Relaxed crystal structures

LiMn4Al8 (I4/mmm), relaxed in r2SCAN:
{"group": "I4/mmm", "cell": {"a": 8.718, "c": 5.264}, "sites": [["Li", "2a", 0, 0, 0], ["Mn", "8f", 0.25, 0.25, 0.25], ["Al", "8i", 0.3278, 0, 0], ["Al", "8j", 0.2685, 0.5, 0]]}

ScMn4Al8 (I4/mmm), relaxed in r2SCAN:
{"group": "I4/mmm", "cell": {"a": 8.785, "c": 5.23}, "sites": [["Sc", "2a", 0, 0, 0], ["Al", "8f", 0.25, 0.25, 0.25], ["Al", "8i", 0.3515, 0, 0], ["Mn", "8j", 0.2786, 0.5, 0]]}

SrMn4Al8 (I4/mmm), relaxed in r2SCAN:
{"group": "I4/mmm", "cell": {"a": 9.061, "c": 5.235}, "sites": [["Sr", "2a", 0, 0, 0], ["Mn", "8f", 0.25, 0.25, 0.25], ["Al", "8i", 0.3471, 0, 0], ["Al", "8j", 0.2671, 0.5, 0]]}

MgMn4Al8 (I4/mmm), relaxed in r2SCAN:
{"group": "I4/mmm", "cell": {"a": 8.803, "c": 5.079}, "sites": [["Mg", "2a", 0, 0, 0], ["Mn", "8f", 0.25, 0.25, 0.25], ["Al", "8i", 0.3356, 0, 0], ["Al", "8j", 0.2789, 0.5, 0]]}
